Relaxed structures: GaSb/In0.0625Ga0.9375As0.3125Sb0.6875 on GaSb(001)

Each layer is strained to the substrate's lattice, and an alloy is one quasirandom cell.

Bulk In0.0625Ga0.9375As0.3125Sb0.6875, strained in its (001) plane (5 As, 15 Ga, 1 In and 11 Sb atoms), relaxed in r2SCAN+rVV10:
32
Lattice="8.6394 0 0 0 8.6394 0 0 0 11.7782" pbc="T T T"
Ga 0.092 0.096 0.746
Ga 0.013 4.234 0.81
Ga 4.207 8.631 0.845
Ga 4.314 4.325 0.905
As 2.134 0.011 2.196
Sb 6.485 0.01 2.181
As 2.133 4.315 2.209
As 6.512 4.319 2.198
Ga 2.169 2.156 3.516
Ga 6.465 2.251 3.575
Ga 6.57 6.403 3.616
Ga 2.076 6.492 3.561
Sb 0.01 2.091 5.007
As 0.013 6.551 4.974
Sb 4.307 2.179 5.082
Sb 4.315 6.457 5.081
In 0.013 4.423 6.512
Ga 8.638 8.536 6.48
Ga 4.325 0.008 6.597
Ga 4.311 4.306 6.637
Sb 2.125 8.633 8.085
Sb 6.518 8.634 8.095
Sb 2.206 4.31 8.177
Sb 6.437 4.314 8.188
Ga 2.171 6.481 9.615
Ga 2.06 2.15 9.674
Ga 6.584 2.135 9.705
Ga 6.468 6.499 9.65
As 0.023 2.172 11.129
Sb 4.302 2.155 11.137
Sb 0.02 6.474 11.122
Sb 4.299 6.48 11.147

A superlattice of the two layers (9 As, 47 Ga, 1 In and 39 Sb atoms), relaxed in r2SCAN:
96
Lattice="8.6394 0 0 0 8.6394 0 0 0 35.9934" pbc="T T T"
Ga 0.027 4.42 0.711
Ga -0.001 8.529 0.658
Ga 4.321 8.621 0.722
Ga 4.29 4.341 0.772
Sb 6.492 4.347 2.244
Sb 2.145 8.61 2.234
Sb 6.494 8.61 2.233
Sb 2.144 4.349 2.296
Ga 2.137 2.145 3.767
Ga 6.502 2.157 3.751
Ga 2.16 6.496 3.824
Ga 6.478 6.481 3.805
Sb 4.323 2.155 5.285
Sb 8.636 2.156 5.324
Sb 4.323 6.485 5.341
Sb 8.635 6.486 5.342
Ga 4.32 4.308 6.85
Ga 4.322 0.013 6.855
Ga 8.637 0.005 6.868
Ga 0 4.317 6.863
Sb 2.163 0.007 8.395
Sb 6.476 0.007 8.394
Sb 2.163 4.316 8.397
Sb 6.477 4.316 8.396
Ga 2.161 2.16 9.939
Ga 6.478 2.157 9.932
Ga 2.162 6.483 9.932
Ga 6.477 6.486 9.925
Sb 4.324 2.156 11.471
Sb 8.634 2.154 11.466
Sb 4.324 6.487 11.468
Sb 8.635 6.487 11.467
Ga -0.001 0.004 13.019
Ga 4.32 0.002 13.018
Ga 4.332 4.322 12.992
Ga 8.625 4.317 12.99
Sb 2.158 4.317 14.491
Sb 6.479 4.32 14.55
Sb 2.162 0.006 14.556
Sb 6.478 0.007 14.562
Ga 2.151 6.446 16.042
Ga 2.172 2.196 16.062
Ga 6.472 2.168 16.109
Ga 6.484 6.479 16.091
Sb 0.025 2.185 17.609
Sb 4.298 2.19 17.64
Sb 0.023 6.462 17.603
Sb 4.294 6.453 17.584
Ga 0.107 0 19.094
Ga 4.208 8.613 19.083
Ga 0.011 4.328 19.182
Ga 4.311 4.352 19.204
As 2.148 4.342 20.549
As 6.495 4.35 20.541
As 2.166 8.624 20.512
Sb 6.469 8.626 20.486
Ga 2.174 2.153 21.832
Ga 6.462 2.245 21.883
Ga 2.106 6.495 21.923
Ga 6.548 6.414 21.977
Sb 0.008 2.086 23.328
As 0.016 6.555 23.317
Sb 4.31 2.174 23.414
Sb 4.317 6.46 23.467
Ga 0 8.537 24.831
In 0.011 4.418 24.858
Ga 4.324 0.019 24.962
Ga 4.309 4.291 24.995
Sb 2.124 8.637 26.449
Sb 2.205 4.305 26.543
Sb 6.519 8.638 26.456
Sb 6.435 4.31 26.552
Ga 2.174 6.483 27.988
Ga 6.464 6.502 28.017
Ga 2.061 2.145 28.052
Ga 6.584 2.132 28.076
Sb 4.305 2.141 29.528
As 0.021 2.166 29.501
Sb 0.016 6.474 29.494
Sb 4.3 6.492 29.537
Ga 0.087 0.095 30.906
Ga 0.01 4.229 30.958
Ga 4.314 4.322 31.06
Ga 4.209 8.632 31.054
As 2.103 0.009 32.389
Sb 6.515 0.011 32.389
As 2.125 4.307 32.358
As 6.517 4.314 32.357
Ga 2.142 2.173 33.701
Ga 2.041 6.462 33.737
Ga 6.487 2.272 33.774
Ga 6.607 6.378 33.8
Sb 4.298 2.185 35.244
As 0.018 6.446 35.231
Sb 4.309 6.456 35.187
Sb 0.013 2.183 35.261
